Relaxed structures from a DFT study of interstitial B at the Σ5 (310)[001] symmetric tilt grain boundary in CsCl-type NiAl

They can include metastable forms and reference structures, such as a clean host or a free molecule. Learned potentials proposed many of the starting structures, and made any amorphous part.

A bicrystal and its third vector (84 Al, 1 B and 84 Ni atoms), relaxed in r2SCAN:
169
Lattice="8.5913 0 0 0 9.056 0 0 0 26.2059" pbc="T T T"
Ni 0.001 1.012 0
Ni 2.867 1.012 0
Ni 5.73 1.008 0
Al 1.434 5.39 0
Al 4.298 5.392 0
Al 7.161 5.392 0
Ni 0.003 7.189 1.181
Ni 2.865 7.189 1.182
Ni 5.73 7.19 1.181
Al 1.434 2.71 1.271
Al 4.299 2.709 1.272
Al 7.161 2.709 1.272
Al 4.297 9.05 1.848
Al 7.162 9.05 1.848
Al 1.434 9.05 1.846
Ni 0.002 4.568 2.006
Ni 2.866 4.568 2.007
Ni 5.729 4.567 2.007
Al 1.434 6.333 2.916
Al 4.298 6.334 2.914
Al 7.162 6.334 2.914
Ni 0.003 1.761 2.957
Ni 2.865 1.761 2.958
Ni 5.729 1.761 2.96
Ni 0.003 8.167 3.735
Ni 2.865 8.167 3.735
Ni 5.73 8.167 3.733
Al 1.434 3.615 3.848
Al 4.297 3.614 3.848
Al 7.162 3.614 3.848
Al 1.434 0.885 4.731
Al 4.297 0.885 4.728
Al 7.161 0.885 4.727
Ni 0.002 5.431 4.733
Ni 2.866 5.431 4.733
Ni 5.729 5.429 4.727
Al 1.434 7.256 5.59
Al 4.299 7.255 5.587
Al 7.16 7.255 5.587
Ni 0.003 2.69 5.671
Ni 2.865 2.69 5.671
Ni 5.729 2.689 5.67
Al 1.433 4.515 6.54
Al 4.299 4.515 6.537
Al 7.159 4.515 6.537
Ni 2.87 9.046 6.521
Ni 5.729 9.045 6.518
Ni 8.589 9.046 6.521
Ni 2.87 6.343 7.4
Ni 5.729 6.342 7.396
Ni 8.588 6.343 7.4
Al 1.433 1.78 7.475
Al 4.302 1.782 7.47
Al 7.157 1.782 7.47
Ni 2.871 3.605 8.349
Ni 8.586 3.604 8.349
Al 1.434 8.156 8.316
Al 4.305 8.156 8.326
Al 7.154 8.156 8.326
Ni 5.729 3.603 8.353
Al 1.433 5.413 9.231
Al 4.301 5.413 9.235
Al 7.157 5.413 9.236
Ni 2.891 0.89 9.314
Ni 5.729 0.886 9.33
Ni 8.567 0.889 9.315
Al 1.433 2.714 10.146
Ni 2.879 7.251 10.08
Ni 5.729 7.263 10.106
Ni 8.58 7.251 10.08
Al 4.3 2.714 10.171
Al 7.158 2.714 10.171
Al 1.434 9 11.047
Ni 0.006 4.47 11.103
Ni 2.861 4.471 11.102
Ni 5.729 4.479 11.097
Al 4.315 9.034 11.192
Al 7.143 9.034 11.192
Al 1.433 6.364 11.817
Al 4.288 6.356 11.827
Al 7.17 6.356 11.827
Ni 0.04 1.795 11.907
Ni 2.827 1.796 11.906
Ni 5.729 1.849 11.909
B 1.434 0.846 13.105
Al 4.287 3.626 13.104
Al 7.172 3.626 13.104
Al 1.434 3.668 13.104
Ni 5.73 8.047 13.103
Ni 0.082 8.213 13.105
Ni 2.785 8.213 13.104
Ni 0.042 1.797 14.304
Ni 2.828 1.796 14.303
Ni 5.73 1.85 14.301
Al 1.435 6.364 14.392
Al 4.29 6.356 14.382
Al 7.171 6.356 14.382
Al 4.316 9.034 15.017
Al 7.144 9.034 15.017
Ni 0.006 4.47 15.107
Ni 2.863 4.47 15.106
Ni 5.73 4.479 15.112
Al 1.434 9 15.162
Al 4.301 2.714 16.038
Al 7.159 2.714 16.039
Al 1.435 2.714 16.063
Ni 2.879 7.251 16.129
Ni 5.73 7.262 16.104
Ni 8.581 7.251 16.129
Ni 2.892 0.889 16.894
Ni 5.73 0.885 16.88
Ni 8.568 0.889 16.894
Al 1.435 5.414 16.978
Al 4.302 5.414 16.973
Al 7.158 5.414 16.973
Ni 2.873 3.605 17.86
Ni 5.73 3.603 17.856
Ni 8.588 3.605 17.86
Al 1.434 8.156 17.892
Al 4.305 8.155 17.882
Al 7.155 8.155 17.882
Al 1.435 1.78 18.732
Al 4.302 1.782 18.737
Al 7.158 1.782 18.738
Ni 2.871 6.342 18.808
Ni 5.73 6.341 18.812
Ni 8.59 6.342 18.808
Al 1.435 4.516 19.668
Al 4.3 4.516 19.671
Al 7.16 4.516 19.671
Ni 2.871 9.046 19.687
Ni 5.73 9.045 19.69
Ni 8.589 9.046 19.687
Ni 0.003 2.691 20.535
Ni 2.865 2.69 20.535
Ni 5.73 2.69 20.536
Al 1.434 7.256 20.617
Al 4.299 7.254 20.62
Al 7.161 7.255 20.62
Al 1.434 0.885 21.476
Al 4.298 0.886 21.48
Al 7.162 0.886 21.479
Ni 0.002 5.431 21.473
Ni 2.866 5.431 21.473
Ni 5.73 5.429 21.479
Al 1.434 3.616 22.359
Al 4.297 3.615 22.359
Al 7.162 3.615 22.359
Ni 0.003 8.167 22.471
Ni 2.865 8.167 22.471
Ni 5.73 8.167 22.474
Ni 0.003 1.762 23.248
Ni 2.865 1.762 23.248
Ni 5.73 1.762 23.245
Al 1.434 6.333 23.29
Al 4.297 6.333 23.292
Al 7.162 6.333 23.292
Ni 0.002 4.568 24.2
Ni 2.866 4.568 24.201
Ni 5.73 4.567 24.2
Al 4.297 9.05 24.358
Al 7.162 9.05 24.358
Al 1.434 9.05 24.36
Al 1.434 2.71 24.935
Al 4.299 2.709 24.934
Al 7.161 2.709 24.934
Ni 0.003 7.189 25.025
Ni 2.865 7.189 25.024
Ni 5.73 7.19 25.025

A bicrystal and its third vector (84 Al and 84 Ni atoms), relaxed in r2SCAN:
168
Lattice="8.5913 0 0 0 9.056 0 0 0 26.1444" pbc="T T T"
Ni 0 1.014 0
Ni 2.864 1.014 0
Ni 5.728 1.014 0
Al 1.432 5.398 0
Al 4.296 5.398 0
Al 7.159 5.398 0
Ni 0 7.198 1.179
Ni 2.864 7.198 1.179
Ni 5.728 7.198 1.179
Al 1.432 2.713 1.274
Al 4.296 2.713 1.274
Al 7.159 2.713 1.274
Al 1.432 0.002 1.851
Al 4.296 0.002 1.851
Al 7.159 0.002 1.851
Ni 0 4.573 2.007
Ni 2.864 4.573 2.007
Ni 5.728 4.573 2.007
Al 1.432 6.341 2.913
Al 4.296 6.341 2.913
Al 7.159 6.341 2.913
Ni 0 1.769 2.967
Ni 2.864 1.769 2.967
Ni 5.728 1.769 2.967
Ni 0 8.175 3.733
Ni 2.864 8.175 3.733
Ni 5.728 8.175 3.733
Al 1.432 3.622 3.851
Al 4.296 3.622 3.851
Al 7.159 3.622 3.851
Al 1.432 0.891 4.737
Al 4.296 0.891 4.737
Al 7.159 0.891 4.737
Ni 0 5.441 4.727
Ni 2.864 5.441 4.727
Ni 5.728 5.441 4.727
Al 1.432 7.268 5.587
Al 4.296 7.268 5.587
Al 7.159 7.268 5.587
Ni 0 2.696 5.68
Ni 2.864 2.696 5.68
Ni 5.728 2.696 5.68
Ni 0 0 6.536
Ni 2.864 0 6.536
Ni 5.728 0 6.536
Al 1.432 4.528 6.536
Al 4.296 4.528 6.536
Al 7.159 4.528 6.536
Ni 0 6.36 7.392
Ni 2.864 6.36 7.392
Ni 5.728 6.36 7.392
Al 1.432 1.788 7.485
Al 4.296 1.788 7.485
Al 7.159 1.788 7.485
Ni 0 3.615 8.346
Ni 2.864 3.615 8.346
Ni 5.728 3.615 8.346
Al 1.432 8.165 8.336
Al 4.296 8.165 8.336
Al 7.159 8.165 8.336
Al 1.432 5.434 9.221
Al 4.296 5.434 9.221
Al 7.159 5.434 9.221
Ni 0 0.881 9.339
Ni 2.864 0.881 9.339
Ni 5.728 0.881 9.339
Ni 0 7.287 10.106
Ni 2.864 7.287 10.106
Ni 5.728 7.287 10.106
Al 1.432 2.715 10.16
Al 4.296 2.715 10.16
Al 7.159 2.715 10.16
Ni 0 4.483 11.065
Ni 2.864 4.483 11.065
Ni 5.728 4.483 11.065
Al 1.432 9.054 11.221
Al 4.296 9.054 11.221
Al 7.159 9.054 11.221
Al 1.432 6.343 11.799
Al 4.296 6.343 11.799
Al 7.159 6.343 11.799
Ni 0 1.858 11.893
Ni 2.864 1.858 11.893
Ni 5.728 1.858 11.893
Al 1.432 3.658 13.072
Al 4.296 3.658 13.072
Al 7.159 3.658 13.072
Ni 0 8.042 13.072
Ni 2.864 8.042 13.072
Ni 5.728 8.042 13.072
Ni 0 1.858 14.252
Ni 2.864 1.858 14.252
Ni 5.728 1.858 14.252
Al 1.432 6.343 14.346
Al 4.296 6.343 14.346
Al 7.159 6.343 14.346
Al 1.432 9.054 14.923
Al 4.296 9.054 14.923
Al 7.159 9.054 14.923
Ni 0 4.483 15.079
Ni 2.864 4.483 15.079
Ni 5.728 4.483 15.079
Al 1.432 2.715 15.985
Al 4.296 2.715 15.985
Al 7.159 2.715 15.985
Ni 0 7.287 16.039
Ni 2.864 7.287 16.039
Ni 5.728 7.287 16.039
Ni 0 0.881 16.806
Ni 2.864 0.881 16.806
Ni 5.728 0.881 16.806
Al 1.432 5.434 16.923
Al 4.296 5.434 16.923
Al 7.159 5.434 16.923
Ni 0 3.615 17.799
Ni 2.864 3.615 17.799
Ni 5.728 3.615 17.799
Al 1.432 8.165 17.809
Al 4.296 8.165 17.809
Al 7.159 8.165 17.809
Al 1.432 1.788 18.659
Al 4.296 1.788 18.659
Al 7.159 1.788 18.659
Ni 0 6.36 18.753
Ni 2.864 6.36 18.753
Ni 5.728 6.36 18.753
Ni 0 0 19.608
Ni 2.864 0 19.608
Ni 5.728 0 19.608
Al 1.432 4.528 19.608
Al 4.296 4.528 19.608
Al 7.159 4.528 19.608
Ni 0 2.696 20.464
Ni 2.864 2.696 20.464
Ni 5.728 2.696 20.464
Al 1.432 7.268 20.557
Al 4.296 7.268 20.557
Al 7.159 7.268 20.557
Al 1.432 0.891 21.408
Al 4.296 0.891 21.408
Al 7.159 0.891 21.408
Ni 0 5.441 21.418
Ni 2.864 5.441 21.418
Ni 5.728 5.441 21.418
Al 1.432 3.622 22.293
Al 4.296 3.622 22.293
Al 7.159 3.622 22.293
Ni 0 8.175 22.411
Ni 2.864 8.175 22.411
Ni 5.728 8.175 22.411
Ni 0 1.769 23.178
Ni 2.864 1.769 23.178
Ni 5.728 1.769 23.178
Al 1.432 6.341 23.232
Al 4.296 6.341 23.232
Al 7.159 6.341 23.232
Ni 0 4.573 24.137
Ni 2.864 4.573 24.137
Ni 5.728 4.573 24.137
Al 1.432 0.002 24.293
Al 4.296 0.002 24.293
Al 7.159 0.002 24.293
Al 1.432 2.713 24.871
Al 4.296 2.713 24.871
Al 7.159 2.713 24.871
Ni 0 7.198 24.965
Ni 2.864 7.198 24.965
Ni 5.728 7.198 24.965

A bicrystal and its third vector (28 Al, 1 B and 28 Ni atoms), relaxed in r2SCAN:
57
Lattice="2.8638 0 0 0 9.056 0.0002 0.0002 0.0006 26.2946" pbc="T T T"
Ni 0.001 1.023 0
Al 1.433 5.409 0.001
Ni 0.002 7.204 1.185
Al 1.433 2.724 1.269
Al 1.433 0.007 1.849
Ni 0.002 4.582 2.002
Al 1.433 6.343 2.918
Ni 0.001 1.776 2.951
Ni 0.001 8.177 3.741
Al 1.433 3.629 3.842
Al 1.433 0.898 4.716
Ni 0.001 5.435 4.739
Al 1.433 7.253 5.591
Ni 0.001 2.7 5.657
Al 1.433 4.516 6.538
Ni 0.001 9.048 6.491
Ni 0.001 6.335 7.41
Al 1.433 1.788 7.452
Al 1.433 8.16 8.305
Ni 0.001 3.603 8.352
Al 1.433 5.4 9.244
Ni 0.001 0.911 9.283
Ni 0.001 7.228 10.069
Al 1.433 2.727 10.165
Al 1.433 9 11.039
Ni 0.002 4.487 11.135
Ni 0.002 1.758 11.943
Al 1.433 6.384 11.851
B 1.433 0.892 13.148
Al 1.433 3.633 13.147
Ni 0.002 8.322 13.148
Ni 0.002 1.758 14.352
Al 1.433 6.386 14.446
Ni 0.002 4.488 15.159
Al 1.434 9.002 15.258
Al 1.434 2.729 16.13
Ni 0.002 7.231 16.228
Ni 0.002 0.913 17.014
Al 1.434 5.402 17.051
Ni 0.002 3.605 17.942
Al 1.434 8.162 17.992
Al 1.434 1.791 18.844
Ni 0.002 6.336 18.885
Al 1.434 4.518 19.757
Ni 0.002 9.051 19.805
Ni 0.002 2.702 20.64
Al 1.434 7.255 20.705
Al 1.434 0.9 21.58
Ni 0.002 5.437 21.556
Al 1.434 3.631 22.454
Ni 0.002 8.178 22.554
Ni 0.002 1.778 23.345
Al 1.434 6.344 23.377
Ni 0.002 4.583 24.294
Al 1.434 0.008 24.447
Al 1.434 2.726 25.027
Ni 0.002 7.205 25.11

A bicrystal and its third vector (NiAl), relaxed in r2SCAN:
{"group": "Pmma", "cell": {"a": 26.144, "b": 2.864, "c": 9.056}, "sites": [["Al", "2c", 0, 0, 0.5], ["Al", "2e", 0.25, 0, 0.404], ["Al", "4i", 0.0363, 0, 0.1974], ["Al", "4i", 0.0688, 0, 0.9016], ["Al", "4i", 0.1027, 0, 0.6001], ["Al", "4i", 0.1386, 0, 0.2998], ["Al", "4i", 0.1792, 0, 0.9997], ["Al", "4i", 0.2013, 0, 0.7004], ["Ni", "2b", 0, 0.5, 0], ["Ni", "2f", 0.25, 0.5, 0.888], ["Ni", "4j", 0.0327, 0.5, 0.7023], ["Ni", "4j", 0.0692, 0.5, 0.3992], ["Ni", "4j", 0.1072, 0.5, 0.0973], ["Ni", "4j", 0.1365, 0.5, 0.8047], ["Ni", "4j", 0.1732, 0.5, 0.495], ["Ni", "4j", 0.2049, 0.5, 0.2052]]}
